Relaxed structures from a DFT study of a Si dangling bond (backed by two N and one O) near the interface of Si2N2O on Si(001)

They can include metastable forms and reference structures, such as a clean host or a free molecule. Learned potentials proposed many of the starting structures, and made any amorphous part.

A reaction's end (H9N50O25Si161, net moment 1 μB), relaxed in r2SCAN:
245
Lattice="11.5491 0 0 0 11.5491 0 -0.0578 0.2343 28.0609" pbc="T T T"
O 7.363 7.485 0.118
N 11.328 0.241 0.17
N 3.5 3.337 0.367
Si 9.499 3.914 0.722
Si 6.54 11.491 0.675
Si 1.383 0.342 0.894
Si 5.096 3.697 0.946
Si 5.891 7.631 0.869
Si 1.361 7.774 0.918
Si 9.702 0.105 0.984
Si 10.477 7.81 0.999
Si 2.072 4.029 1.142
Si 1.898 9.816 2.042
Si 5.813 1.807 2.119
Si 9.624 5.871 2.084
Si 5.961 9.648 2.097
Si 5.585 5.713 2.195
Si 9.527 2.066 2.253
Si 9.756 9.681 2.251
Si 1.671 2.091 2.415
Si 1.922 5.985 2.37
Si 3.898 9.761 3.379
Si 3.804 1.917 3.491
Si 7.645 5.815 3.45
Si 7.627 1.991 3.596
Si 11.474 5.777 3.603
Si 7.785 9.621 3.569
Si 0.091 9.752 3.617
Si 11.36 2.043 3.745
Si 3.825 5.932 3.696
Si 3.827 0.045 4.889
Si 3.833 3.883 4.872
Si 7.672 3.939 4.9
Si 7.683 7.706 4.913
Si 11.533 7.769 4.918
Si 3.866 7.9 4.918
Si 7.699 11.582 4.913
Si 11.511 0.077 5.015
Si 11.476 3.948 5.051
Si 1.925 0.071 6.298
Si 5.757 0.062 6.257
Si 1.928 3.895 6.273
Si 5.743 3.938 6.251
Si 9.542 3.936 6.34
Si 1.924 7.788 6.274
Si 5.769 7.804 6.3
Si 9.604 7.751 6.299
Si 9.578 11.595 6.337
Si 5.762 2.01 7.61
Si 1.94 5.828 7.612
Si 5.736 5.842 7.637
Si 1.923 1.997 7.653
Si 9.581 1.995 7.668
Si 9.587 5.841 7.691
Si 1.899 9.699 7.658
Si 5.763 9.725 7.664
Si 9.577 9.676 7.687
Si -0.019 1.999 8.997
Si 3.848 2.022 8.995
Si 7.657 2.005 9.015
Si 0.012 5.8 8.982
Si 3.824 5.817 9.014
Si 7.65 5.833 9.028
Si -0.019 9.69 9.022
Si 3.831 9.714 9.021
Si 7.658 9.721 9.056
Si 0.007 7.721 10.321
Si 3.828 7.753 10.332
Si -0.016 0.092 10.365
Si 3.839 0.125 10.368
Si 7.661 0.118 10.409
Si -0.003 3.898 10.398
Si 3.819 3.903 10.417
Si 7.662 3.901 10.413
Si 7.644 7.763 10.358
Si 9.615 7.727 11.633
Si 9.615 0.104 11.728
Si 1.915 0.161 11.725
Si 5.722 7.723 11.71
Si 1.92 7.756 11.693
Si 5.729 0.125 11.775
Si 1.896 3.896 11.815
Si 5.736 3.879 11.793
Si 9.614 3.891 11.762
Si 9.626 9.652 12.945
Si 1.909 9.738 12.954
Si 5.698 9.673 12.989
Si 5.749 5.812 13.117
Si 1.925 5.87 13.114
Si 9.578 5.859 13.054
Si 9.658 1.98 13.178
Si 1.892 1.994 13.262
Si 5.723 2.008 13.257
Si 7.671 9.539 14.206
Si 3.776 9.693 14.341
Si 0.001 9.818 14.275
Si 11.495 5.989 14.384
Si 7.736 1.937 14.53
Si 3.853 5.798 14.511
Si 7.683 5.776 14.466
Si -0.031 2.036 14.69
Si 3.792 1.984 14.71
Si 7.662 11.364 15.594
Si 7.602 7.744 15.734
Si 3.78 7.798 15.723
Si -0.02 7.991 15.666
Si 0.002 4.189 15.844
Si 7.828 3.891 15.9
Si 3.799 11.438 15.91
Si 11.439 11.486 15.933
Si 3.808 4.002 16.088
Si 9.56 8.21 16.911
Si 5.848 10.684 16.894
Si 1.856 7.861 17.08
Si 5.654 8.17 17.067
Si 5.904 3.677 17.218
Si 1.824 11.099 17.25
Si 9.371 11.108 17.163
Si 9.743 4.415 17.321
Si 1.796 4.641 17.324
O 9.306 0.997 17.998
N 1.688 6.3 18.029
N 1.906 9.441 17.976
N 9.105 9.582 18.053
N 6.109 2.19 18.232
H 10.089 3.337 18.272
O 5.328 7.265 18.441
O 1.479 3.501 18.483
Si 9.77 6.574 18.472
N 1.92 0.651 18.596
N 6.317 4.692 18.626
Si 6.162 0.497 18.714
N 8.261 7.148 19.104
Si 1.72 2.199 19.407
Si 5.515 5.975 19.434
Si 8.865 1.453 19.478
Si 6.655 3.251 19.487
Si 8.301 8.847 19.481
N 4.86 11.219 19.599
Si 3.313 0.34 19.698
Si 1.118 6.551 19.684
N 11.022 7.04 19.651
Si 1.656 9.453 19.68
N 7.505 0.482 19.867
N 3.365 2.049 19.938
N 8.259 3.019 19.949
H 7.928 6.673 19.938
O 6.818 9.389 19.93
N 4.12 5.128 19.999
O 0.077 9.653 20.023
N 2.107 7.909 20.337
O 10.135 1.16 20.441
Si 4.117 3.399 20.642
N 2.519 10.629 20.601
Si 10.847 8.401 20.722
Si 5.513 10.019 20.744
O 5.699 3.055 20.796
N 1.348 5.304 20.78
N 0.82 2.477 20.935
O 6.263 6.476 20.855
N 9.23 8.793 20.946
Si 3.008 5.462 21.244
N 4.725 8.602 21.43
Si 7.496 0.346 21.585
Si 10.86 2.057 21.586
Si 8.459 3.286 21.67
O 10.078 3.502 21.762
Si 1.346 3.894 21.783
Si 3.075 8.129 21.804
N 3.066 3.864 21.869
N 6.031 11.141 21.985
Si 5.904 7.475 22.121
O -0.021 8.199 22.188
Si 2.418 10.775 22.276
N 8.72 10.991 22.334
N 8.053 1.783 22.478
N 3.058 6.578 22.513
Si 8.687 9.307 22.483
H 6.805 4.309 22.59
O 3.613 11.72 22.72
H 6.073 4.364 22.773
N 7.17 8.496 22.752
O 1.075 11.428 22.842
N 2.584 9.255 22.986
Si 5.131 0.312 23.223
N 10.758 1.429 23.214
Si 9.143 0.726 23.409
N 5.173 2.02 23.392
H 6.058 2.507 23.428
N 0.81 4.266 23.436
N 5.362 6.477 23.515
H 6.794 8.828 23.641
Si 11.094 8.078 23.747
Si 0.82 1.091 23.891
O 7.932 6.063 23.865
N 10.524 6.5 23.93
N 9.733 9.135 23.916
N 2.208 2.129 23.958
Si 3.768 5.996 24.003
Si 3.882 2.611 24.3
N 3.506 4.324 24.433
Si 11.313 5.105 24.422
Si 6.518 6.008 24.637
Si 2.191 9.363 24.643
Si 1.898 3.684 24.665
Si 9.201 5.945 24.818
N 0.871 8.224 24.85
N 5.405 11.35 24.822
H 1.782 10.701 24.946
N 8.521 11.576 24.904
N 9.866 4.355 25.012
H 5.226 10.405 25.137
O 6.531 4.517 25.273
Si 9.215 10.048 25.283
N 3.19 6.787 25.423
O 0.574 0.733 25.457
O 3.45 9.3 25.74
O 6.445 7.156 25.794
N 0.652 5.545 25.879
Si 1.496 6.994 25.886
N 4.129 2.084 25.971
Si 5.418 0.979 26.069
N 6.862 1.968 26.138
O 8.101 9.209 26.134
O 8.92 6.691 26.239
N 9.793 1.747 26.322
N 1.64 3.258 26.334
O 10.427 10.504 26.277
Si 8.255 0.992 26.367
Si 9.759 3.441 26.446
Si 10.982 0.492 26.544
Si 6.871 3.634 26.614
Si 7.719 7.723 26.623
Si 3.541 7.95 26.659
Si 2.944 2.443 27.147
Si 0.795 4.43 27.257
N 8.371 3.889 27.371
N 1.978 7.684 27.4
O 5.447 11.666 27.461
O 5.787 4.229 27.612
H 10.023 8.185 27.645
N 10.788 3.984 27.697
O 4.71 8.022 27.739
O 2.405 1.023 27.788
N 8.141 0.298 28.004

A reaction's end (H9N50O25Si161, net moment 1 μB), relaxed in r2SCAN:
245
Lattice="11.5491 0 0 0 11.5491 0 -0.0578 0.2343 28.0609" pbc="T T T"
O 7.361 7.489 0.116
N 11.325 0.236 0.17
N 3.499 3.336 0.365
Si 9.495 3.912 0.722
Si 6.538 11.489 0.675
Si 1.381 0.338 0.894
Si 5.097 3.699 0.936
Si 5.89 7.634 0.87
Si 1.361 7.772 0.916
Si 9.699 0.102 0.985
Si 10.476 7.81 0.998
Si 2.071 4.026 1.142
Si 1.897 9.812 2.042
Si 5.813 1.809 2.113
Si 9.622 5.871 2.082
Si 5.96 9.648 2.1
Si 5.584 5.713 2.191
Si 9.525 2.064 2.253
Si 9.755 9.678 2.254
Si 1.67 2.089 2.414
Si 1.921 5.982 2.369
Si 7.644 5.814 3.449
Si 3.897 9.759 3.38
Si 3.805 1.917 3.488
Si 7.625 1.99 3.595
Si 11.472 5.776 3.601
Si 7.784 9.62 3.571
Si 0.091 9.75 3.618
Si 11.358 2.043 3.744
Si 3.825 5.93 3.694
Si 3.827 0.046 4.888
Si 3.833 3.882 4.871
Si 7.671 3.938 4.899
Si 7.682 7.705 4.914
Si 11.533 7.767 4.919
Si 3.865 7.898 4.917
Si 7.698 11.582 4.913
Si 11.511 0.076 5.015
Si 11.475 3.948 5.051
Si 1.925 0.071 6.297
Si 5.757 0.061 6.257
Si 1.928 3.894 6.272
Si 5.743 3.937 6.251
Si 9.541 3.936 6.339
Si 9.603 7.749 6.299
Si 1.924 7.786 6.274
Si 5.768 7.803 6.301
Si 9.578 11.595 6.337
Si 5.762 2.009 7.61
Si 1.94 5.827 7.612
Si 5.735 5.841 7.638
Si 1.923 1.997 7.653
Si 9.581 1.995 7.668
Si 9.587 5.84 7.691
Si 1.899 9.698 7.657
Si 5.763 9.724 7.665
Si 9.576 9.675 7.686
Si -0.019 1.999 8.997
Si 3.848 2.022 8.995
Si 7.657 2.005 9.016
Si 0.012 5.799 8.983
Si 3.823 5.816 9.015
Si 7.65 5.833 9.029
Si -0.019 9.69 9.021
Si 3.83 9.714 9.021
Si 7.658 9.72 9.056
Si 0.007 7.721 10.322
Si 3.827 7.753 10.333
Si -0.016 0.092 10.365
Si 3.838 0.125 10.368
Si 7.661 0.117 10.409
Si -0.003 3.898 10.399
Si 3.819 3.903 10.418
Si 7.663 3.901 10.414
Si 7.645 7.763 10.359
Si 9.616 7.727 11.634
Si 9.616 0.104 11.729
Si 1.915 0.162 11.724
Si 5.722 7.723 11.71
Si 1.919 7.756 11.694
Si 5.729 0.125 11.775
Si 1.896 3.896 11.816
Si 5.736 3.879 11.793
Si 9.614 3.891 11.763
Si 9.627 9.652 12.947
Si 1.909 9.739 12.954
Si 5.698 9.673 12.989
Si 5.75 5.813 13.117
Si 1.925 5.87 13.115
Si 9.578 5.858 13.056
Si 9.659 1.98 13.179
Si 1.892 1.995 13.263
Si 5.723 2.009 13.258
Si 7.671 9.538 14.206
Si 3.776 9.694 14.341
Si 0.002 9.82 14.278
Si 11.496 5.989 14.387
Si 7.737 1.937 14.53
Si 3.854 5.799 14.511
Si 7.683 5.775 14.468
Si -0.03 2.037 14.691
Si 3.792 1.984 14.711
Si 7.662 11.364 15.594
Si 7.602 7.745 15.735
Si 3.781 7.8 15.723
Si -0.018 7.993 15.667
Si 0.004 4.189 15.847
Si 7.828 3.889 15.903
Si 3.8 11.44 15.911
Si 11.441 11.488 15.937
Si 3.809 4.003 16.088
Si 9.56 8.213 16.911
Si 5.849 10.686 16.894
Si 1.857 7.864 17.082
Si 5.654 8.17 17.067
Si 5.903 3.676 17.221
Si 9.371 11.111 17.164
Si 9.744 4.415 17.323
Si 1.799 4.643 17.326
Si 1.827 11.103 17.254
O 9.3 1.001 17.997
N 1.691 6.302 18.031
N 1.908 9.444 17.978
N 9.105 9.584 18.053
N 6.102 2.191 18.24
H 10.09 3.341 18.277
O 5.325 7.263 18.439
O 1.488 3.504 18.488
Si 9.772 6.576 18.471
N 1.928 0.657 18.599
N 6.318 4.692 18.628
Si 6.161 0.496 18.717
N 8.263 7.15 19.102
Si 1.727 2.203 19.414
Si 5.513 5.975 19.433
Si 8.862 1.452 19.479
Si 6.656 3.252 19.49
Si 8.302 8.848 19.48
N 4.861 11.217 19.599
Si 3.317 0.342 19.704
Si 1.12 6.553 19.685
N 11.023 7.041 19.65
Si 1.658 9.454 19.682
N 7.504 0.478 19.868
H 7.927 6.674 19.935
O 6.817 9.386 19.931
N 3.372 2.05 19.952
N 8.258 3.013 19.953
N 4.122 5.127 20.004
O 0.08 9.654 20.026
N 2.109 7.91 20.339
O 10.133 1.16 20.441
N 2.52 10.63 20.603
Si 4.125 3.4 20.659
Si 10.848 8.402 20.723
Si 5.514 10.019 20.745
O 5.714 3.07 20.815
N 1.348 5.307 20.783
O 6.266 6.481 20.85
N 0.816 2.481 20.936
N 9.231 8.794 20.945
Si 3.008 5.462 21.247
N 4.726 8.603 21.433
Si 7.495 0.347 21.587
Si 10.855 2.059 21.587
Si 8.452 3.274 21.666
O 10.064 3.494 21.772
Si 1.343 3.896 21.785
Si 3.076 8.128 21.806
N 3.061 3.865 21.874
N 6.03 11.142 21.985
H 7.726 4.464 22.092
Si 5.908 7.478 22.116
O -0.021 8.197 22.188
Si 2.417 10.775 22.278
N 8.717 10.991 22.335
N 8.043 1.786 22.481
N 3.061 6.577 22.515
Si 8.688 9.308 22.482
H 5.825 4.437 22.717
O 3.611 11.719 22.725
N 7.171 8.496 22.751
O 1.072 11.426 22.841
N 2.584 9.254 22.987
Si 5.131 0.312 23.224
N 10.755 1.427 23.215
Si 9.137 0.728 23.408
N 5.169 2.02 23.392
H 6.045 2.526 23.404
N 0.806 4.264 23.437
N 5.369 6.464 23.508
H 6.794 8.83 23.639
Si 11.095 8.078 23.748
Si 0.815 1.087 23.892
O 7.934 6.071 23.872
N 10.525 6.501 23.935
N 9.734 9.135 23.916
N 2.202 2.127 23.96
Si 3.766 5.988 24.003
Si 3.878 2.61 24.301
N 3.498 4.322 24.44
Si 11.312 5.104 24.422
Si 6.52 5.989 24.633
Si 2.191 9.363 24.644
Si 1.891 3.68 24.668
Si 9.203 5.947 24.824
N 5.404 11.347 24.822
N 0.872 8.223 24.851
H 1.783 10.702 24.945
N 8.518 11.575 24.903
N 9.865 4.356 25.014
H 5.217 10.403 25.134
O 6.539 4.491 25.252
Si 9.207 10.044 25.282
N 3.195 6.788 25.421
O 0.568 0.724 25.456
O 3.451 9.3 25.741
O 6.437 7.128 25.801
N 0.656 5.542 25.878
Si 1.499 6.991 25.884
N 4.125 2.08 25.971
Si 5.413 0.974 26.07
N 6.858 1.96 26.144
O 8.086 9.2 26.119
O 8.919 6.69 26.245
N 9.79 1.744 26.323
N 1.633 3.25 26.336
O 10.415 10.499 26.282
Si 8.253 0.986 26.368
Si 9.756 3.439 26.446
Si 10.977 0.486 26.545
Si 6.869 3.626 26.609
Si 7.71 7.716 26.619
Si 3.542 7.95 26.659
Si 2.94 2.439 27.147
Si 0.792 4.427 27.258
N 8.366 3.886 27.369
N 1.98 7.68 27.4
O 5.443 11.66 27.462
O 5.781 4.233 27.596
H 10.018 8.189 27.646
N 10.784 3.985 27.697
O 4.71 8.026 27.74
O 2.404 1.019 27.789
N 8.139 0.292 28.005

A reaction's end (H9N50O25Si161, net moment 1 μB), relaxed in r2SCAN:
245
Lattice="11.5491 0 0 0 11.5491 0 -0.0578 0.2343 28.0609" pbc="T T T"
O 7.354 7.477 0.109
N 11.324 0.228 0.171
N 3.5 3.331 0.36
Si 9.491 3.909 0.72
Si 6.535 11.482 0.675
Si 1.38 0.332 0.895
Si 5.099 3.698 0.924
Si 5.889 7.629 0.869
Si 1.364 7.767 0.909
Si 9.698 0.096 0.987
Si 10.476 7.806 0.992
Si 2.074 4.021 1.141
Si 1.897 9.807 2.04
Si 5.814 1.809 2.107
Si 9.621 5.869 2.079
Si 5.96 9.643 2.1
Si 5.583 5.708 2.188
Si 9.524 2.061 2.251
Si 9.756 9.672 2.253
Si 1.67 2.085 2.413
Si 1.921 5.98 2.366
Si 7.643 5.813 3.447
Si 3.897 9.756 3.379
Si 3.806 1.915 3.485
Si 7.624 1.988 3.592
Si 11.472 5.774 3.598
Si 7.785 9.617 3.571
Si 0.092 9.747 3.617
Si 11.358 2.041 3.743
Si 3.825 5.928 3.691
Si 3.828 0.044 4.885
Si 3.832 3.88 4.869
Si 7.67 3.937 4.897
Si 7.681 7.702 4.913
Si 11.533 7.765 4.917
Si 3.865 7.896 4.916
Si 7.697 11.58 4.911
Si 11.511 0.075 5.013
Si 11.475 3.947 5.049
Si 5.742 3.937 6.249
Si 1.925 0.071 6.296
Si 5.756 0.06 6.256
Si 1.927 3.894 6.27
Si 9.541 3.936 6.337
Si 9.603 7.749 6.298
Si 1.923 7.785 6.272
Si 5.768 7.802 6.3
Si 9.577 11.595 6.335
Si 5.761 2.01 7.609
Si 1.939 5.827 7.612
Si 5.735 5.841 7.638
Si 1.922 1.997 7.651
Si 9.58 1.995 7.666
Si 9.586 5.84 7.69
Si 1.898 9.699 7.656
Si 5.762 9.724 7.664
Si 9.576 9.675 7.685
Si -0.019 2.001 8.996
Si 3.847 2.024 8.993
Si 7.656 2.007 9.014
Si 0.011 5.801 8.982
Si 3.822 5.819 9.015
Si 7.649 5.834 9.028
Si -0.02 9.691 9.021
Si 3.829 9.715 9.021
Si 7.658 9.721 9.055
Si 0.005 7.722 10.323
Si 3.826 7.755 10.334
Si -0.017 0.094 10.364
Si 3.837 0.128 10.366
Si 7.66 0.119 10.408
Si -0.004 3.9 10.398
Si 3.818 3.905 10.417
Si 7.662 3.902 10.414
Si 7.644 7.764 10.36
Si 9.614 7.729 11.637
Si 9.615 0.107 11.728
Si 1.913 0.166 11.723
Si 5.721 7.726 11.711
Si 1.918 7.76 11.696
Si 5.728 0.129 11.773
Si 1.895 3.9 11.815
Si 5.734 3.883 11.793
Si 9.613 3.894 11.763
Si 9.626 9.656 12.947
Si 1.907 9.745 12.954
Si 5.696 9.678 12.987
Si 5.748 5.816 13.118
Si 1.923 5.873 13.117
Si 9.576 5.86 13.059
Si 9.658 1.983 13.179
Si 1.891 1.999 13.262
Si 5.721 2.012 13.256
Si 7.669 9.545 14.206
Si 3.774 9.701 14.34
Si 0.002 9.828 14.279
Si 11.494 5.992 14.391
Si 7.735 1.942 14.528
Si 3.852 5.802 14.512
Si 7.679 5.778 14.472
Si 3.79 1.988 14.71
Si 11.517 2.042 14.692
Si 7.66 11.371 15.594
Si 3.778 7.806 15.721
Si 7.599 7.752 15.733
Si -0.019 8 15.666
Si 7.822 3.89 15.907
Si 0.002 4.191 15.851
Si 3.797 11.445 15.911
Si 11.439 11.496 15.941
Si 3.808 4.004 16.089
Si 9.559 8.225 16.905
Si 5.847 10.695 16.896
Si 1.855 7.869 17.082
Si 5.651 8.178 17.063
Si 5.898 3.672 17.229
Si 9.367 11.126 17.166
Si 9.739 4.42 17.324
Si 1.8 4.645 17.328
Si 1.826 11.109 17.257
O 9.288 1.015 18.003
N 1.691 6.305 18.028
N 1.905 9.449 17.98
N 9.105 9.595 18.05
N 6.088 2.196 18.266
H 10.079 3.353 18.29
O 5.319 7.269 18.433
O 1.489 3.509 18.494
Si 9.768 6.586 18.46
N 1.929 0.663 18.604
N 6.31 4.696 18.627
Si 6.158 0.498 18.726
N 8.257 7.162 19.083
Si 1.725 2.208 19.42
Si 5.501 5.979 19.425
Si 8.851 1.461 19.488
Si 6.644 3.267 19.509
Si 8.299 8.856 19.474
N 11.026 7.059 19.632
N 4.858 11.215 19.605
Si 3.317 0.346 19.709
Si 1.117 6.559 19.681
Si 1.657 9.457 19.685
N 7.501 0.477 19.876
H 7.915 6.679 19.91
O 6.814 9.388 19.929
N 3.371 2.054 19.963
N 8.242 3.018 19.975
N 4.104 5.139 19.998
O 0.08 9.663 20.033
N 2.108 7.913 20.34
O 10.124 1.165 20.447
N 2.521 10.632 20.605
Si 4.115 3.414 20.663
Si 10.847 8.407 20.72
Si 5.511 10.011 20.748
O 5.708 3.122 20.846
N 1.332 5.317 20.785
O 6.27 6.472 20.832
N 0.805 2.488 20.939
N 9.228 8.798 20.939
Si 2.994 5.474 21.244
N 4.729 8.588 21.434
H 9.343 6.007 21.452
Si 7.494 0.334 21.593
Si 10.846 2.061 21.596
Si 8.43 3.264 21.692
O 10.042 3.487 21.799
Si 1.334 3.903 21.786
Si 3.077 8.129 21.809
N 3.052 3.878 21.875
N 6.026 11.133 21.989
H 7.677 4.426 22.146
Si 5.91 7.449 22.109
O -0.027 8.19 22.186
Si 2.419 10.779 22.279
N 8.713 10.976 22.341
N 8.035 1.766 22.494
N 3.052 6.581 22.52
Si 8.685 9.292 22.483
N 7.169 8.474 22.747
O 3.61 11.732 22.719
O 1.071 11.42 22.844
N 2.592 9.259 22.987
Si 5.13 0.323 23.218
N 10.75 1.417 23.22
Si 9.134 0.713 23.413
N 5.167 2.035 23.384
H 6.047 2.533 23.421
N 0.802 4.26 23.438
N 5.379 6.386 23.469
H 6.786 8.813 23.631
Si 11.098 8.075 23.749
Si 0.81 1.08 23.894
O 7.943 6.062 23.875
N 10.529 6.499 23.947
N 9.733 9.125 23.917
N 2.197 2.121 23.961
Si 3.772 5.972 23.994
Si 3.872 2.604 24.302
N 3.492 4.312 24.442
Si 11.313 5.099 24.428
Si 6.521 5.965 24.618
Si 2.196 9.361 24.644
Si 1.886 3.675 24.67
Si 9.206 5.941 24.832
N 0.879 8.219 24.847
N 5.399 11.351 24.815
N 8.515 11.563 24.909
N 9.868 4.35 25.018
H 1.788 10.699 24.951
H 5.217 10.404 25.119
O 6.543 4.462 25.228
Si 9.203 10.032 25.284
N 3.206 6.783 25.413
O 0.564 0.712 25.458
O 3.458 9.296 25.738
O 6.429 7.106 25.785
N 0.664 5.535 25.878
Si 1.509 6.984 25.878
N 4.123 2.073 25.971
Si 5.41 0.967 26.072
N 6.856 1.949 26.146
O 8.074 9.186 26.11
N 9.787 1.735 26.326
N 1.628 3.24 26.338
O 8.913 6.68 26.251
O 10.41 10.487 26.287
Si 8.251 0.977 26.371
Si 9.756 3.43 26.447
Si 10.973 0.475 26.547
Si 6.869 3.617 26.6
Si 7.696 7.701 26.611
Si 3.55 7.944 26.653
Si 2.938 2.432 27.146
Si 0.792 4.42 27.26
N 8.364 3.879 27.366
N 1.987 7.674 27.393
O 5.441 11.65 27.461
O 5.778 4.234 27.581
H 10.017 8.187 27.641
N 10.783 3.98 27.697
O 4.713 8.024 27.736
O 2.404 1.012 27.79
N 8.137 0.284 28.007

A reaction's end (H9N50O25Si161, net moment 1 μB), relaxed in r2SCAN:
245
Lattice="11.5491 0 0 0 11.5491 0 -0.0578 0.2343 28.0609" pbc="T T T"
O 7.352 7.458 0.115
N 11.331 0.214 0.182
N 3.5 3.329 0.363
Si 9.491 3.92 0.735
Si 6.527 11.475 0.682
Si 1.386 0.329 0.901
Si 5.099 3.698 0.927
Si 5.887 7.624 0.871
Si 1.364 7.767 0.912
Si 9.699 0.095 0.999
Si 10.477 7.808 0.998
Si 2.076 4.022 1.145
Si 1.9 9.805 2.046
Si 5.81 1.807 2.107
Si 9.618 5.876 2.09
Si 5.957 9.637 2.105
Si 5.578 5.707 2.193
Si 9.527 2.063 2.256
Si 9.756 9.672 2.262
Si 1.671 2.085 2.416
Si 1.919 5.979 2.369
Si 3.897 9.753 3.386
Si 3.806 1.917 3.488
Si 7.638 5.815 3.452
Si 7.622 1.987 3.591
Si 11.471 5.776 3.604
Si 7.782 9.615 3.574
Si 0.093 9.746 3.623
Si 11.359 2.042 3.746
Si 3.821 5.927 3.697
Si 3.826 0.045 4.887
Si 3.829 3.879 4.873
Si 7.667 3.935 4.897
Si 7.678 7.703 4.918
Si 11.532 7.765 4.923
Si 3.863 7.894 4.922
Si 7.695 11.58 4.912
Si 11.51 0.075 5.016
Si 11.473 3.947 5.052
Si 1.924 0.072 6.298
Si 5.754 0.061 6.258
Si 1.925 3.894 6.274
Si 5.74 3.937 6.251
Si 9.537 3.935 6.338
Si 9.6 7.749 6.3
Si 1.921 7.785 6.277
Si 5.765 7.802 6.305
Si 9.575 11.595 6.336
Si 5.758 2.01 7.611
Si 1.936 5.825 7.614
Si 5.732 5.84 7.639
Si 1.919 1.996 7.654
Si 9.576 1.995 7.667
Si 9.582 5.839 7.691
Si 1.896 9.699 7.658
Si 5.759 9.725 7.666
Si 9.572 9.676 7.686
Si 3.844 2.023 8.995
Si 7.653 2.007 9.015
Si 11.525 2 8.996
Si 0.007 5.799 8.982
Si 3.819 5.817 9.015
Si 7.646 5.833 9.029
Si 3.826 9.716 9.022
Si 11.525 9.691 9.02
Si 7.654 9.722 9.056
Si 0.001 7.722 10.319
Si 3.822 7.754 10.331
Si -0.022 0.094 10.363
Si 3.833 0.127 10.368
Si 7.656 0.12 10.409
Si -0.009 3.899 10.398
Si 3.814 3.905 10.418
Si 7.658 3.902 10.414
Si 7.64 7.765 10.358
Si 9.61 7.729 11.634
Si 9.611 0.107 11.728
Si 1.908 0.165 11.722
Si 5.717 7.724 11.708
Si 1.913 7.76 11.69
Si 5.724 0.128 11.775
Si 1.89 3.9 11.814
Si 5.731 3.882 11.793
Si 9.609 3.894 11.763
Si 9.622 9.655 12.945
Si 1.901 9.742 12.95
Si 5.69 9.675 12.985
Si 5.745 5.816 13.117
Si 1.917 5.875 13.111
Si 9.571 5.862 13.057
Si 9.653 1.983 13.178
Si 1.884 1.999 13.26
Si 5.717 2.013 13.256
Si 7.664 9.538 14.201
Si 3.766 9.698 14.336
Si -0.004 9.826 14.277
Si 11.489 5.997 14.386
Si 7.731 1.94 14.527
Si 3.846 5.806 14.505
Si 7.676 5.776 14.471
Si 3.783 1.989 14.706
Si 11.512 2.045 14.692
Si 7.654 11.365 15.583
Si 7.596 7.748 15.734
Si 3.77 7.805 15.719
Si -0.027 8.001 15.667
Si -0.006 4.198 15.847
Si 7.82 3.889 15.906
Si 3.79 11.444 15.904
Si 11.435 11.495 15.936
Si 3.796 4.01 16.08
Si 9.552 8.223 16.912
Si 5.839 10.691 16.882
Si 1.848 7.872 17.083
Si 5.645 8.179 17.059
Si 5.884 3.677 17.213
Si 9.361 11.12 17.154
Si 9.736 4.425 17.328
Si 1.791 4.656 17.324
Si 1.822 11.109 17.253
O 9.279 1.018 17.972
N 1.677 6.313 18.034
N 1.902 9.451 17.98
N 9.098 9.596 18.05
N 6.07 2.195 18.246
H 10.096 3.353 18.28
O 5.312 7.276 18.433
O 1.49 3.515 18.485
Si 9.765 6.591 18.476
N 1.927 0.667 18.597
N 6.292 4.7 18.613
Si 6.148 0.495 18.707
N 8.26 7.168 19.108
Si 1.728 2.213 19.408
Si 5.494 5.984 19.422
Si 8.841 1.46 19.458
Si 6.63 3.266 19.484
Si 8.296 8.866 19.483
N 4.851 11.213 19.588
Si 3.313 0.35 19.703
Si 1.107 6.565 19.69
N 11.013 7.061 19.657
Si 1.655 9.46 19.685
N 7.498 0.467 19.847
N 8.238 3.025 19.922
H 7.91 6.69 19.934
O 6.804 9.386 19.926
N 3.371 2.058 19.955
N 4.1 5.144 19.999
O 0.079 9.669 20.031
N 2.103 7.917 20.345
O 10.12 1.168 20.41
N 2.519 10.636 20.603
Si 4.113 3.418 20.658
Si 10.838 8.424 20.728
Si 5.5 10.014 20.739
O 5.707 3.126 20.83
N 1.33 5.319 20.789
O 6.264 6.478 20.831
N 0.806 2.494 20.921
N 9.224 8.838 20.949
Si 2.992 5.476 21.248
N 4.723 8.591 21.432
Si 7.487 0.336 21.569
Si 10.841 2.065 21.553
Si 8.418 3.284 21.634
O 10.033 3.486 21.772
Si 1.334 3.902 21.784
Si 3.073 8.132 21.813
N 3.051 3.878 21.875
N 6.014 11.141 21.97
H 7.706 4.48 22.067
Si 5.911 7.459 22.109
O -0.032 8.207 22.193
Si 2.421 10.781 22.276
N 7.983 1.795 22.409
N 8.694 11.023 22.385
N 3.049 6.584 22.524
Si 8.678 9.336 22.497
O 3.606 0.19 22.716
N 7.169 8.486 22.75
O 1.072 11.42 22.846
N 2.591 9.265 22.991
Si 5.13 0.33 23.209
N 10.772 1.397 23.164
N 5.167 2.042 23.381
H 6.043 2.546 23.379
N 0.798 4.253 23.439
Si 9.068 0.82 23.466
N 5.382 6.39 23.469
H 6.788 8.804 23.643
Si 11.089 8.082 23.753
Si 0.822 1.087 23.888
O 7.947 6.051 23.871
N 10.53 6.499 23.943
N 9.726 9.132 23.926
N 2.205 2.123 23.966
Si 3.774 5.98 23.996
H 9.234 2.279 24.285
Si 3.879 2.612 24.306
N 3.492 4.319 24.445
Si 11.321 5.106 24.431
Si 6.524 5.962 24.617
Si 2.189 9.369 24.647
Si 1.888 3.676 24.673
Si 9.209 5.942 24.831
N 0.875 8.223 24.85
N 5.395 11.362 24.808
N 8.488 11.555 24.944
N 9.882 4.354 25.038
H 1.774 10.705 24.956
H 5.234 10.409 25.108
O 6.546 4.46 25.231
Si 9.195 10.035 25.294
O 0.535 0.734 25.446
N 3.208 6.793 25.413
O 3.449 9.307 25.743
O 6.435 7.103 25.784
N 0.673 5.538 25.879
Si 1.511 6.991 25.879
N 4.125 2.076 25.974
Si 5.411 0.968 26.075
O 8.08 9.178 26.131
N 6.853 1.952 26.171
N 1.627 3.241 26.341
O 8.917 6.675 26.252
O 10.413 10.485 26.291
Si 8.242 0.97 26.399
N 9.784 1.734 26.39
Si 9.758 3.436 26.472
Si 10.974 0.468 26.559
Si 6.869 3.623 26.61
Si 7.699 7.693 26.618
Si 3.549 7.953 26.654
Si 2.938 2.432 27.149
Si 0.796 4.425 27.265
N 8.363 3.891 27.379
N 1.988 7.677 27.397
O 5.443 11.639 27.459
O 5.776 4.247 27.585
H 10.014 8.185 27.648
N 10.786 3.996 27.713
O 4.717 8.03 27.734
O 2.402 1.01 27.79
N 8.131 0.275 28.031
